Relaxed structures from a DFT study of La in place of Zr paired with a vacancy of O at the 180° domain wall on (100) in polar orthorhombic (Pca21) ZrO2

They can include metastable forms and reference structures, such as a clean host or a free molecule. Learned potentials proposed many of the starting structures, and made any amorphous part.

The defect with the wall at one place (LaO127Zr63, charge +1), relaxed in r2SCAN+rVV10:
191
Lattice="5.0826 5.0604 0 -5.0826 5.0604 0 -0.0706 -0.079 42.0612" pbc="T T T"
Zr -4.991 4.967 0.197
Zr 0.092 4.963 0.198
O -2.8 5.825 0.617
O 2.287 5.824 0.617
O -1.244 3.444 1.278
O -1.244 8.503 1.277
O 1.295 3.626 1.382
O 1.295 8.686 1.381
O -0.463 0.793 1.972
O -0.465 5.855 1.97
Zr -2.433 4.932 2.484
Zr 2.651 4.932 2.485
Zr 0.066 2.586 2.814
Zr 0.065 7.647 2.813
O -3.102 6.68 3.269
O 1.981 6.68 3.268
O -1.182 3.971 3.882
O 3.901 3.971 3.882
O -3.728 3.949 4.02
O 1.354 3.949 4.02
O -0.599 1.596 4.564
O -0.598 6.657 4.564
Zr -2.463 2.581 5.101
Zr -2.463 7.641 5.101
Zr 0.079 4.932 5.433
Zr 0.079 9.992 5.433
O -3.146 5.919 5.93
O 1.937 5.919 5.929
O -1.188 3.552 6.489
O -1.188 8.612 6.489
O 1.352 3.56 6.656
O 1.352 8.62 6.656
O -0.611 0.86 7.194
O -0.611 5.92 7.194
Zr -2.465 4.93 7.728
Zr 2.618 4.93 7.728
Zr 0.075 2.576 8.056
Zr 0.074 7.637 8.056
O -3.154 6.648 8.569
O 1.929 6.648 8.569
O -1.192 3.951 9.115
O 3.891 3.951 9.115
O -3.734 3.951 9.284
O 1.349 3.951 9.284
O -0.611 1.586 9.831
O -0.611 6.647 9.831
Zr -2.47 2.574 10.353
Zr -2.471 7.634 10.353
Zr 0.074 4.928 10.682
Zr 0.074 9.988 10.682
O -3.149 5.91 11.198
O 1.934 5.91 11.198
O -1.196 3.554 11.745
O -1.196 8.615 11.745
O 1.344 3.546 11.903
O 1.344 8.606 11.903
O -0.597 0.843 12.484
O -0.596 5.903 12.484
Zr -2.473 4.923 12.977
Zr 2.61 4.923 12.977
Zr 0.076 2.577 13.305
Zr 0.076 7.638 13.305
O -3.115 6.677 13.804
O 1.967 6.677 13.804
O -1.212 3.924 14.382
O 3.871 3.924 14.382
O -3.755 3.978 14.5
O 1.328 3.978 14.501
O -0.494 1.635 15.167
O -0.495 6.694 15.168
Zr -2.484 2.558 15.59
Zr -2.484 7.619 15.591
Zr 0.089 4.904 15.911
Zr 0.088 9.964 15.911
O -2.832 5.763 16.325
O 2.252 5.762 16.325
O 1.24 3.333 17.068
O -1.302 3.659 17.07
O 1.239 8.393 17.064
O -1.302 8.719 17.07
O 0.231 0.7 17.813
O 0.232 5.758 17.814
Zr -2.697 4.899 18.202
Zr 2.384 4.899 18.203
Zr -0.12 2.556 18.524
Zr -0.12 7.614 18.522
O -2.109 6.686 18.974
O 2.973 6.688 18.972
O -3.931 3.965 19.626
O 1.152 3.968 19.637
O -1.391 3.92 19.759
O 3.69 3.92 19.753
O 0.512 1.609 20.335
O 0.509 6.666 20.338
Zr 2.405 2.563 20.809
Zr 2.403 7.625 20.808
Zr -0.129 4.913 21.143
Zr -0.129 9.972 21.133
O -2.004 5.894 21.661
O 3.075 5.892 21.659
O 1.138 3.538 22.242
O 1.135 8.602 22.214
O -1.406 3.536 22.396
O -1.404 8.59 22.382
O 0.542 0.848 22.943
O 0.552 5.893 22.96
Zr -2.684 4.909 23.43
Zr 2.415 4.916 23.428
Zr -0.127 2.57 23.768
Zr -0.136 7.617 23.764
O -1.986 6.613 24.327
O 3.105 6.628 24.319
O -3.965 3.922 24.802
O 1.141 3.944 24.886
O -1.418 3.949 25.033
O 3.671 3.954 24.977
O 0.569 1.588 25.584
O 0.509 6.649 25.653
Zr -2.686 2.584 26.054
Zr 2.439 2.553 26.056
Zr -0.114 4.853 26.422
Zr 4.898 4.962 26.359
O 3.05 5.968 26.982
O -1.915 5.973 27.083
O 1.188 8.766 27.369
O 3.616 3.635 27.528
O 1.157 3.368 27.557
O -1.415 3.519 27.686
O 0.555 5.585 28.249
O 0.371 0.768 28.329
Zr -2.742 4.901 28.732
Zr 2.422 4.911 28.724
La -0.177 7.537 28.925
Zr -0.112 2.594 29.044
O -2.318 6.633 29.686
O 2.757 6.699 29.663
O -3.914 3.918 30.313
O -1.378 3.986 30.306
O 1.123 4.054 30.282
O 3.617 3.963 30.39
O 0.35 1.705 30.948
Zr 2.364 2.582 31.425
Zr -2.531 2.672 31.445
Zr 4.943 4.93 31.722
Zr -0.133 4.753 31.847
O -1.88 5.938 32.248
O 3.086 5.946 32.271
O 1.185 8.594 32.813
O 1.159 3.517 32.907
O -1.344 3.56 32.988
O -1.377 8.65 32.98
O 0.631 6.018 33.282
O 0.604 0.851 33.509
Zr 2.461 4.954 34.049
Zr -2.659 4.968 34.073
Zr -0.092 7.669 34.369
Zr -0.069 2.543 34.458
O -1.947 6.665 34.878
O 3.154 6.657 34.898
O -3.913 3.969 35.439
O 1.171 3.985 35.446
O -1.371 3.96 35.593
O 3.724 3.963 35.592
O 0.602 6.63 36.07
O 0.616 1.589 36.161
Zr -2.639 2.591 36.688
Zr 2.464 2.606 36.699
Zr -0.094 4.941 37.023
Zr -0.097 9.992 37.038
O -1.954 5.931 37.511
O 3.124 5.923 37.513
O 1.172 3.564 38.068
O 1.166 8.617 38.062
O -1.376 3.556 38.201
O -1.373 8.618 38.208
O 0.541 0.836 38.812
O 0.548 5.912 38.788
Zr -2.622 4.933 39.316
Zr 2.459 4.935 39.319
Zr -0.131 2.587 39.643
Zr -0.129 7.647 39.65
O -2.102 6.731 40.107
O 2.977 6.734 40.105
O -3.848 3.888 40.704
O 1.232 3.889 40.703
O -1.307 4.082 40.804
O 3.775 4.08 40.807
O 0.219 1.691 41.464
O 0.226 6.745 41.461
Zr -2.648 2.548 41.935
Zr 2.432 2.549 41.935

The defect with the wall at one place (LaO127Zr63, charge +1), relaxed in r2SCAN+rVV10:
191
Lattice="5.0826 5.0604 0 -5.0826 5.0604 0 -0.0706 -0.079 42.0612" pbc="T T T"
Zr 0.092 4.947 0.14
Zr 0.092 10.007 0.141
O -2.781 5.807 0.595
O 2.302 5.807 0.595
O -1.243 3.419 1.254
O -1.243 8.479 1.25
O 1.298 3.608 1.358
O 1.298 8.668 1.356
O -0.451 0.768 1.953
O -0.451 5.826 1.954
Zr -2.421 4.909 2.429
Zr 2.661 4.91 2.428
Zr 0.073 2.565 2.757
Zr 0.073 7.624 2.755
O -3.091 6.656 3.251
O 1.992 6.656 3.252
O 3.91 3.942 3.848
O -1.173 3.945 3.859
O -3.718 3.929 3.993
O 1.364 3.93 4
O -0.587 1.575 4.547
O -0.583 6.633 4.551
Zr -2.451 2.555 5.044
Zr -2.449 7.616 5.044
Zr 0.092 4.907 5.382
Zr 0.092 9.967 5.373
O -3.13 5.896 5.915
O 1.948 5.898 5.917
O -1.172 8.597 6.445
O -1.175 3.534 6.474
O 1.368 3.53 6.637
O 1.367 8.583 6.622
O -0.59 0.847 7.176
O -0.599 5.893 7.195
Zr -2.454 4.91 7.669
Zr 2.646 4.903 7.67
Zr 0.089 2.562 8.007
Zr 0.099 7.61 8.003
O -3.149 6.617 8.566
O 1.944 6.603 8.572
O 3.929 3.913 9.038
O -1.178 3.936 9.123
O -3.708 3.946 9.218
O 1.381 3.942 9.274
O -0.609 1.579 9.822
O -0.55 6.64 9.892
Zr -2.477 2.546 10.297
Zr -2.434 7.638 10.294
Zr -4.934 4.956 10.598
Zr 0.078 4.846 10.661
O -3.088 5.963 11.226
O 1.877 5.967 11.324
O -1.223 8.761 11.608
O -1.193 3.362 11.795
O -3.652 3.629 11.769
O 1.379 3.513 11.928
O -0.59 5.578 12.491
O -0.409 0.763 12.568
Zr -2.458 4.906 12.966
Zr 2.707 4.895 12.973
La 0.141 7.531 13.166
Zr 0.075 2.589 13.284
O 2.281 6.626 13.927
O -2.79 6.693 13.905
O -1.159 4.047 14.521
O 1.343 3.979 14.548
O 3.878 3.913 14.553
O -3.652 3.957 14.631
O -0.387 1.699 15.187
Zr -2.399 2.575 15.665
Zr 2.496 2.667 15.687
Zr -4.979 4.925 15.962
Zr 0.097 4.748 16.087
O -3.128 5.943 16.514
O 1.841 5.935 16.489
O -1.194 3.513 17.146
O -1.22 8.59 17.053
O 1.309 3.557 17.232
O 1.342 8.647 17.224
O -0.673 6.016 17.516
O -0.646 0.849 17.745
Zr -2.496 4.95 18.29
Zr 2.625 4.964 18.315
Zr 0.054 7.663 18.609
Zr 0.031 2.538 18.698
O -3.198 6.647 19.143
O 1.902 6.655 19.121
O -1.207 3.98 19.685
O 3.877 3.962 19.678
O 1.336 3.948 19.843
O -3.76 3.953 19.841
O -0.651 6.618 20.299
O -0.666 1.577 20.389
Zr -2.503 2.598 20.945
Zr -2.481 7.642 20.933
Zr -5.022 4.929 21.276
Zr 0.058 4.937 21.261
O -3.176 5.926 21.758
O 1.902 5.934 21.756
O -1.205 3.554 22.304
O -1.199 8.609 22.298
O 1.337 3.565 22.47
O 1.334 8.627 22.476
O -0.626 0.862 23.016
O -0.634 5.938 22.992
Zr -2.478 4.936 23.567
Zr 2.601 4.933 23.564
Zr 0.068 2.578 23.893
Zr 0.067 7.637 23.9
O -3.154 6.659 24.383
O 1.925 6.656 24.383
O -1.196 3.958 24.931
O 3.884 3.955 24.932
O -3.741 3.955 25.094
O 1.341 3.956 25.093
O -0.597 1.601 25.665
O -0.6 6.656 25.66
Zr -2.471 2.583 26.191
Zr -2.473 7.644 26.191
Zr -5.003 4.932 26.519
Zr 0.08 4.93 26.52
O -3.108 5.886 26.989
O 1.975 5.886 26.989
O -1.204 3.575 27.568
O -1.204 8.635 27.567
O 1.334 3.529 27.693
O 1.335 8.589 27.693
O -0.485 0.808 28.352
O -0.485 5.869 28.351
Zr -2.474 4.94 28.806
Zr 2.61 4.94 28.806
Zr 0.105 2.595 29.127
Zr 0.106 7.656 29.127
O -2.823 6.797 29.511
O 2.261 6.796 29.511
O -1.287 3.836 30.254
O 3.795 3.836 30.254
O -3.829 4.161 30.26
O 1.253 4.161 30.26
O 0.24 1.732 31.002
O 0.241 6.792 31.001
Zr -2.674 2.589 31.417
Zr 2.409 2.589 31.417
Zr -0.102 4.936 31.739
Zr -0.103 9.996 31.739
O -2.094 5.857 32.154
O 2.989 5.857 32.154
O 1.172 3.515 32.826
O 1.172 8.575 32.826
O -1.371 3.568 32.94
O -1.371 8.628 32.94
O 0.528 0.815 33.524
O 0.528 5.875 33.524
Zr -2.657 4.916 34.023
Zr 2.426 4.916 34.023
Zr -0.11 2.571 34.353
Zr -0.109 7.632 34.353
O -1.99 6.655 34.835
O 3.092 6.655 34.835
O -3.922 3.947 35.425
O 1.161 3.947 35.425
O -1.382 3.944 35.571
O 3.701 3.944 35.571
O 0.56 1.588 36.137
O 0.56 6.649 36.137
Zr -2.651 2.568 36.642
Zr 2.431 2.568 36.642
Zr -0.105 4.916 36.978
Zr -0.105 9.976 36.978
O -1.98 5.896 37.483
O 3.103 5.896 37.483
O 1.164 3.544 38.047
O 1.164 8.604 38.047
O -1.383 3.528 38.179
O -1.383 8.588 38.179
O 0.531 0.813 38.792
O 0.531 5.874 38.792
Zr -2.63 4.91 39.262
Zr 2.453 4.91 39.262
Zr -0.131 2.565 39.592
Zr -0.131 7.626 39.592
O -2.103 6.706 40.083
O 2.98 6.706 40.083
O -3.853 3.868 40.682
O 1.229 3.869 40.682
O -1.314 4.054 40.783
O 3.769 4.055 40.781
O 0.229 1.67 41.444
O 0.23 6.73 41.444
Zr -2.646 2.53 41.878
Zr 2.436 2.53 41.878

The defect with the wall at one place (LaO127Zr63, charge +1), relaxed in r2SCAN+rVV10:
191
Lattice="5.0826 5.0604 0 -5.0826 5.0604 0 -0.0706 -0.079 42.0612" pbc="T T T"
Zr 0.084 4.962 0.178
Zr 0.084 10.023 0.179
O -2.803 5.822 0.609
O 2.28 5.822 0.609
O -1.253 3.439 1.269
O -1.253 8.499 1.269
O 1.287 3.623 1.373
O 1.287 8.683 1.373
O -0.47 0.788 1.965
O -0.47 5.848 1.965
Zr -2.438 4.928 2.466
Zr 2.644 4.928 2.466
Zr 0.059 2.582 2.794
Zr 0.059 7.643 2.794
O -3.108 6.676 3.263
O 1.975 6.676 3.263
O -1.189 3.965 3.873
O 3.894 3.965 3.873
O -3.735 3.946 4.012
O 1.348 3.946 4.012
O -0.604 1.593 4.559
O -0.604 6.653 4.559
Zr -2.469 2.576 5.082
Zr -2.469 7.637 5.082
Zr 0.073 4.927 5.414
Zr 0.073 9.988 5.414
O -3.152 5.916 5.924
O 1.931 5.916 5.924
O -1.195 3.55 6.48
O -1.195 8.61 6.48
O 1.346 3.554 6.647
O 1.346 8.614 6.647
O -0.616 0.855 7.189
O -0.616 5.915 7.189
Zr -2.47 4.927 7.709
Zr 2.612 4.927 7.709
Zr 0.068 2.574 8.037
Zr 0.068 7.634 8.037
O -3.16 6.644 8.564
O 1.923 6.643 8.564
O -1.198 3.946 9.107
O 3.884 3.945 9.106
O -3.74 3.949 9.275
O 1.343 3.949 9.276
O -0.617 1.584 9.826
O -0.617 6.644 9.827
Zr -2.476 2.57 10.334
Zr -2.476 7.63 10.334
Zr 0.068 4.924 10.664
Zr 0.068 9.984 10.663
O -3.155 5.908 11.193
O 1.929 5.908 11.193
O -1.202 3.553 11.738
O -1.202 8.613 11.737
O 1.339 3.543 11.895
O 1.338 8.601 11.893
O -0.603 0.839 12.479
O -0.601 5.9 12.48
Zr -2.479 4.921 12.958
Zr 2.604 4.921 12.958
Zr 0.07 2.575 13.287
Zr 0.069 7.636 13.286
O -3.117 6.676 13.796
O 1.959 6.674 13.799
O -1.217 3.923 14.377
O 3.864 3.918 14.374
O -3.763 3.98 14.488
O 1.322 3.975 14.497
O -0.497 1.636 15.158
O -0.502 6.688 15.168
Zr -2.487 2.558 15.568
Zr -2.491 7.613 15.575
Zr 0.089 4.904 15.898
Zr 0.073 9.96 15.892
O -2.85 5.763 16.32
O 2.263 5.756 16.312
O 1.232 8.386 17.042
O 1.238 3.33 17.073
O -1.305 3.663 17.066
O -1.304 8.701 17.06
O 0.206 0.709 17.805
O 0.256 5.75 17.825
Zr -2.717 4.886 18.18
Zr 2.383 4.9 18.186
Zr -0.128 2.562 18.51
Zr -0.123 7.606 18.511
O -2.105 6.659 18.982
O 2.958 6.692 18.971
O -3.957 3.955 19.579
O 3.681 3.934 19.703
O 1.156 3.97 19.66
O -1.407 3.931 19.759
O 0.509 1.622 20.342
O 0.454 6.682 20.418
Zr 2.431 2.552 20.785
Zr 2.391 7.648 20.79
Zr 4.901 4.951 21.093
Zr -0.119 4.851 21.156
O 3.014 5.946 21.683
O -1.95 5.951 21.786
O 1.19 8.759 22.118
O 1.166 3.363 22.301
O 3.618 3.629 22.256
O -1.413 3.508 22.414
O 0.528 5.566 22.997
O 0.351 0.759 23.063
Zr -2.741 4.895 23.465
Zr 2.414 4.904 23.452
La -0.172 7.536 23.659
Zr -0.105 2.592 23.774
O -2.328 6.635 24.405
O 2.729 6.696 24.39
O -3.912 3.922 25.046
O -1.377 3.978 25.034
O 1.127 4.049 25.016
O 3.617 3.959 25.119
O 0.346 1.704 25.678
Zr 2.364 2.578 26.153
Zr -2.531 2.667 26.175
Zr 4.944 4.927 26.451
Zr -0.131 4.748 26.575
O -1.874 5.937 26.972
O 3.091 5.944 27.002
O 1.186 8.589 27.542
O 1.161 3.512 27.636
O -1.343 3.558 27.72
O -1.376 8.649 27.712
O 0.638 6.016 28.006
O 0.614 0.85 28.233
Zr -2.658 4.965 28.803
Zr 2.462 4.952 28.779
Zr -0.087 7.664 29.097
Zr -0.064 2.539 29.186
O 3.166 6.648 29.631
O -1.934 6.656 29.609
O -3.909 3.964 30.166
O 1.174 3.981 30.173
O -1.369 3.949 30.332
O 3.727 3.953 30.33
O 0.62 6.619 30.785
O 0.635 1.578 30.875
Zr -2.634 2.584 31.422
Zr 2.47 2.599 31.433
Zr -0.09 4.939 31.749
Zr -0.093 9.992 31.764
O -1.93 5.938 32.246
O 3.147 5.93 32.248
O 1.173 3.557 32.791
O 1.167 8.611 32.786
O -1.37 3.569 32.961
O -1.367 8.631 32.967
O 0.6 0.866 33.498
O 0.608 5.943 33.474
Zr -2.633 4.936 34.053
Zr 2.446 4.939 34.056
Zr -0.099 2.579 34.381
Zr -0.097 7.638 34.388
O -1.948 6.653 34.877
O 3.132 6.656 34.876
O -3.915 3.958 35.419
O 1.164 3.96 35.419
O -1.374 3.957 35.589
O 3.708 3.956 35.59
O 0.583 1.593 36.136
O 0.586 6.648 36.131
Zr -2.642 2.586 36.679
Zr 2.439 2.585 36.679
Zr -0.104 4.935 37.012
Zr -0.104 9.998 37.011
O -1.969 5.916 37.504
O 3.113 5.916 37.504
O 1.162 3.562 38.056
O 1.162 8.622 38.054
O -1.383 3.549 38.197
O -1.384 8.609 38.197
O 0.532 0.836 38.801
O 0.533 5.897 38.799
Zr -2.632 4.927 39.3
Zr 2.451 4.927 39.3
Zr -0.138 2.582 39.628
Zr -0.139 7.643 39.627
O -2.112 6.727 40.098
O 2.971 6.727 40.099
O -3.859 3.884 40.696
O 1.224 3.884 40.696
O -1.318 4.075 40.799
O 3.765 4.075 40.799
O 0.214 1.686 41.458
O 0.214 6.746 41.457
Zr -2.657 2.545 41.916
Zr 2.426 2.545 41.916

The defect with the wall at one place (LaO127Zr63, charge +1), relaxed in r2SCAN+rVV10:
191
Lattice="5.0826 5.0604 0 -5.0826 5.0604 0 -0.0706 -0.079 42.0612" pbc="T T T"
Zr 0.085 4.962 0.179
Zr 0.085 10.022 0.179
O -2.801 5.822 0.609
O 2.281 5.822 0.609
O -1.251 3.439 1.269
O -1.251 8.499 1.269
O 1.289 3.623 1.373
O 1.289 8.683 1.373
O -0.468 0.788 1.965
O -0.468 5.848 1.965
Zr -2.437 4.928 2.466
Zr 2.646 4.928 2.466
Zr 0.06 2.582 2.794
Zr 0.06 7.642 2.794
O -3.107 6.676 3.262
O 1.976 6.676 3.262
O -1.187 3.966 3.872
O 3.896 3.966 3.872
O -3.733 3.946 4.012
O 1.35 3.945 4.013
O -0.603 1.593 4.558
O -0.603 6.653 4.558
Zr -2.467 2.577 5.082
Zr -2.467 7.637 5.082
Zr 0.075 4.928 5.414
Zr 0.075 9.988 5.414
O -3.152 5.918 5.925
O 1.931 5.917 5.925
O -1.192 3.55 6.479
O -1.193 8.611 6.479
O 1.349 3.556 6.649
O 1.349 8.616 6.649
O -0.617 0.857 7.186
O -0.617 5.917 7.186
Zr -2.468 4.929 7.71
Zr 2.615 4.929 7.71
Zr 0.07 2.574 8.037
Zr 0.07 7.634 8.037
O -3.162 6.642 8.566
O 1.92 6.642 8.566
O -1.196 3.946 9.104
O 3.887 3.946 9.104
O -3.737 3.948 9.279
O 1.346 3.947 9.28
O -0.622 1.582 9.819
O -0.622 6.642 9.819
Zr -2.473 2.571 10.336
Zr -2.473 7.631 10.336
Zr 0.068 4.926 10.662
Zr 0.068 9.987 10.662
O -3.165 5.918 11.2
O 1.918 5.917 11.2
O -1.199 3.555 11.735
O -1.199 8.616 11.734
O 1.342 3.549 11.909
O 1.341 8.608 11.906
O -0.621 0.854 12.458
O -0.62 5.915 12.458
Zr -2.477 4.927 12.961
Zr 2.606 4.927 12.96
Zr 0.067 2.572 13.29
Zr 0.066 7.634 13.287
O -3.155 6.648 13.828
O 1.922 6.647 13.825
O -1.203 3.941 14.369
O 3.879 3.939 14.367
O -3.747 3.957 14.523
O 1.338 3.952 14.531
O -0.604 1.592 15.109
O -0.606 6.652 15.113
Zr -2.48 2.571 15.582
Zr -2.477 7.633 15.586
Zr 0.071 4.922 15.915
Zr 0.063 9.974 15.913
O -3.133 5.884 16.435
O 1.964 5.876 16.424
O -1.216 3.569 17.008
O -1.215 8.632 17.006
O 1.326 3.519 17.137
O 1.316 8.566 17.113
O -0.524 0.817 17.796
O -0.492 5.854 17.805
Zr -2.494 4.925 18.188
Zr 2.586 4.941 18.201
Zr 0.089 2.591 18.523
Zr 0.082 7.648 18.538
O -2.834 6.772 18.961
O 2.189 6.785 18.96
O -1.31 3.839 19.693
O 3.78 3.852 19.662
O 1.249 4.147 19.728
O -3.862 4.171 19.651
O 0.198 1.756 20.451
O 0.175 6.796 20.53
Zr -2.693 2.626 20.808
Zr 2.418 2.577 20.814
Zr 4.926 4.969 21.116
Zr -0.114 4.883 21.16
O -2.09 5.896 21.723
O 2.871 5.923 21.651
O 1.207 8.741 22.157
O 1.201 3.357 22.33
O 3.638 3.662 22.256
O -1.395 3.509 22.409
O 0.428 5.513 23.048
O 0.306 0.753 23.079
Zr -2.726 4.887 23.479
Zr 2.389 4.906 23.454
La -0.153 7.55 23.664
Zr -0.085 2.607 23.771
O -2.334 6.646 24.385
O 2.602 6.7 24.4
O -1.378 3.953 25.033
O 1.131 4.037 25.027
O -3.911 3.953 25.057
O 3.615 3.965 25.115
O 0.334 1.707 25.677
Zr 2.366 2.578 26.151
Zr -2.546 2.663 26.183
Zr 4.942 4.932 26.453
Zr -0.133 4.742 26.573
O -1.877 5.931 26.96
O 3.092 5.944 27.004
O 1.183 8.587 27.547
O 1.162 3.509 27.637
O -1.343 3.56 27.725
O -1.377 8.645 27.71
O 0.635 6.013 28.002
O 0.615 0.849 28.234
Zr 2.462 4.948 28.778
Zr -2.658 4.962 28.804
Zr -0.087 7.661 29.097
Zr -0.065 2.538 29.185
O 3.165 6.645 29.632
O -1.934 6.654 29.607
O -3.909 3.963 30.167
O 1.174 3.98 30.174
O -1.369 3.947 30.335
O 3.727 3.951 30.329
O 0.619 6.618 30.785
O 0.635 1.577 30.876
Zr -2.634 2.582 31.422
Zr 2.47 2.598 31.433
Zr -0.09 4.937 31.75
Zr -0.093 9.99 31.764
O -1.931 5.936 32.246
O 3.147 5.928 32.248
O 1.173 3.555 32.792
O 1.167 8.609 32.786
O -1.369 3.567 32.962
O -1.366 8.629 32.967
O 0.599 0.864 33.499
O 0.607 5.941 33.474
Zr -2.633 4.934 34.053
Zr 2.447 4.937 34.056
Zr -0.098 2.578 34.382
Zr -0.097 7.637 34.388
O -1.948 6.652 34.876
O 3.132 6.655 34.877
O -3.915 3.957 35.42
O 1.165 3.959 35.419
O -1.373 3.956 35.589
O 3.709 3.955 35.59
O 0.584 1.592 36.136
O 0.587 6.647 36.132
Zr -2.641 2.585 36.68
Zr 2.439 2.584 36.68
Zr -0.103 4.934 37.013
Zr -0.103 9.996 37.012
O -1.969 5.915 37.504
O 3.114 5.915 37.504
O 1.163 3.561 38.056
O 1.163 8.621 38.055
O -1.382 3.547 38.198
O -1.383 8.608 38.197
O 0.533 0.835 38.801
O 0.534 5.896 38.799
Zr -2.631 4.927 39.301
Zr 2.453 4.927 39.301
Zr -0.137 2.581 39.628
Zr -0.137 7.642 39.627
O -2.111 6.726 40.098
O 2.972 6.726 40.099
O -3.857 3.883 40.696
O 1.225 3.883 40.696
O -1.316 4.074 40.798
O 3.766 4.074 40.799
O 0.215 1.685 41.458
O 0.214 6.745 41.457
Zr -2.655 2.544 41.916
Zr 2.428 2.544 41.916

The defect with the wall at one place (LaO127Zr63, charge +1), relaxed in r2SCAN+rVV10:
191
Lattice="5.0826 5.0604 0 -5.0826 5.0604 0 -0.0706 -0.079 42.0612" pbc="T T T"
Zr 0.102 4.949 0.178
Zr 0.102 10.01 0.178
O -2.787 5.807 0.608
O 2.296 5.807 0.608
O -1.241 3.425 1.27
O -1.241 8.486 1.27
O 1.3 3.61 1.374
O 1.3 8.67 1.374
O -0.459 0.774 1.964
O -0.459 5.835 1.964
Zr -2.431 4.917 2.465
Zr 2.652 4.917 2.465
Zr 0.063 2.571 2.793
Zr 0.063 7.631 2.793
O -3.105 6.664 3.261
O 1.977 6.664 3.261
O -1.188 3.953 3.873
O 3.894 3.953 3.873
O -3.735 3.935 4.014
O 1.347 3.935 4.014
O -0.609 1.582 4.556
O -0.609 6.642 4.557
Zr -2.474 2.565 5.081
Zr -2.474 7.625 5.081
Zr 0.064 4.916 5.413
Zr 0.064 9.976 5.413
O -3.166 5.909 5.925
O 1.917 5.909 5.925
O -1.208 3.542 6.48
O -1.208 8.602 6.479
O 1.333 3.547 6.652
O 1.333 8.607 6.652
O -0.637 0.848 7.185
O -0.637 5.908 7.185
Zr -2.489 4.922 7.71
Zr 2.593 4.922 7.71
Zr 0.045 2.566 8.036
Zr 0.045 7.626 8.036
O -3.193 6.631 8.568
O 1.89 6.63 8.568
O -1.225 3.937 9.104
O 3.858 3.937 9.103
O -3.767 3.938 9.286
O 1.316 3.938 9.286
O -0.661 1.573 9.815
O -0.661 6.633 9.815
Zr -2.509 2.562 10.337
Zr 2.574 2.562 10.337
Zr 0.027 4.919 10.662
Zr 0.028 9.98 10.661
O -3.215 5.917 11.205
O 1.867 5.918 11.205
O -1.243 3.551 11.734
O -1.243 8.612 11.731
O 1.298 3.547 11.92
O 1.298 8.606 11.919
O -0.681 0.855 12.447
O -0.681 5.914 12.449
Zr -2.527 4.925 12.966
Zr 2.556 4.925 12.964
Zr 0.009 2.568 13.289
Zr 0.009 7.626 13.287
O -3.235 6.63 13.839
O 1.847 6.628 13.842
O -1.261 3.934 14.368
O 3.821 3.93 14.357
O -3.803 3.941 14.549
O 1.278 3.943 14.556
O -0.704 1.571 15.079
O -0.699 6.629 15.087
Zr -2.546 2.561 15.591
Zr 2.538 2.563 15.592
Zr -0.008 4.919 15.922
Zr -0.01 9.979 15.911
O -3.251 5.915 16.472
O 1.824 5.922 16.482
O -1.282 3.558 17.004
O -1.277 8.621 16.975
O 1.261 3.541 17.189
O 1.258 8.592 17.176
O -0.715 0.87 17.713
O -0.722 5.915 17.744
Zr -2.572 4.928 18.215
Zr 2.529 4.922 18.218
Zr -0.013 7.622 18.547
Zr -0.029 2.577 18.552
O -3.274 6.633 19.115
O 1.804 6.608 19.142
O -1.301 3.946 19.648
O 3.804 3.907 19.569
O -3.841 3.973 19.765
O 1.255 3.972 19.818
O -0.744 1.574 20.363
O -0.692 6.655 20.497
Zr -2.601 2.584 20.85
Zr 2.516 2.592 20.837
Zr 0.012 10.019 21.147
Zr -0.045 4.856 21.22
O -3.289 5.995 21.8
O 1.734 6.047 21.948
O 3.699 3.769 22.141
O -1.293 3.396 22.266
O 1.301 8.707 22.315
O 1.281 3.548 22.396
O -0.71 0.809 23.229
O -0.584 5.47 23.172
Zr -2.523 4.865 23.506
Zr 2.482 4.947 23.536
La -0.086 7.57 23.703
Zr 0.138 2.532 23.775
O -2.706 6.797 24.201
O 1.725 6.455 24.848
O -1.3 3.611 24.984
O 1.2 4.014 24.99
O -3.78 4.124 25.06
O 3.693 3.893 25.162
O 0.393 1.686 25.726
Zr 2.384 2.542 26.146
Zr -2.568 2.6 26.244
Zr -0.017 4.769 26.482
Zr -0.05 9.986 26.468
O -1.704 5.938 26.721
O 3.255 5.955 27.06
O 1.241 3.529 27.599
O 1.251 8.59 27.567
O -1.257 3.625 27.729
O -1.299 8.632 27.746
O 0.741 6.005 27.984
O 0.798 0.883 28.204
Zr -2.568 4.92 28.82
Zr 2.538 4.925 28.776
Zr -0.001 2.534 29.144
Zr -0.013 7.627 29.093
O -1.828 6.614 29.573
O 3.253 6.627 29.635
O -3.829 3.947 30.155
O 1.239 3.949 30.152
O 3.796 3.918 30.345
O -1.296 3.919 30.353
O 0.705 6.593 30.787
O 0.71 1.552 30.85
Zr -2.561 2.56 31.426
Zr 2.528 2.575 31.425
Zr -0.022 4.919 31.744
Zr -0.027 9.979 31.756
O -1.863 5.921 32.237
O 3.22 5.912 32.254
O 1.237 3.538 32.779
O 1.228 8.596 32.778
O -1.308 3.554 32.969
O -1.308 8.612 32.97
O 0.665 0.855 33.491
O 0.67 5.925 33.474
Zr -2.577 4.917 34.05
Zr 2.505 4.916 34.055
Zr -0.046 2.559 34.38
Zr -0.044 7.619 34.381
O -1.894 6.633 34.876
O 3.188 6.634 34.88
O -3.867 3.94 35.413
O 1.213 3.94 35.413
O -1.326 3.937 35.591
O 3.756 3.936 35.592
O 0.633 1.572 36.136
O 0.634 6.629 36.131
Zr -2.599 2.57 36.678
Zr 2.482 2.568 36.678
Zr -0.064 4.92 37.01
Zr -0.063 9.981 37.01
O -1.929 5.901 37.506
O 3.154 5.901 37.507
O 1.198 3.546 38.052
O 1.198 8.607 38.051
O -1.348 3.534 38.198
O -1.349 8.594 38.198
O 0.567 0.821 38.802
O 0.567 5.882 38.801
Zr -2.601 4.912 39.299
Zr 2.482 4.912 39.299
Zr -0.11 2.566 39.627
Zr -0.11 7.627 39.626
O -2.085 6.712 40.1
O 2.998 6.712 40.1
O -3.835 3.87 40.694
O 1.247 3.87 40.694
O -1.294 4.059 40.799
O 3.789 4.059 40.799
O 0.239 1.673 41.459
O 0.238 6.733 41.458
Zr -2.639 2.53 41.914
Zr 2.443 2.53 41.914
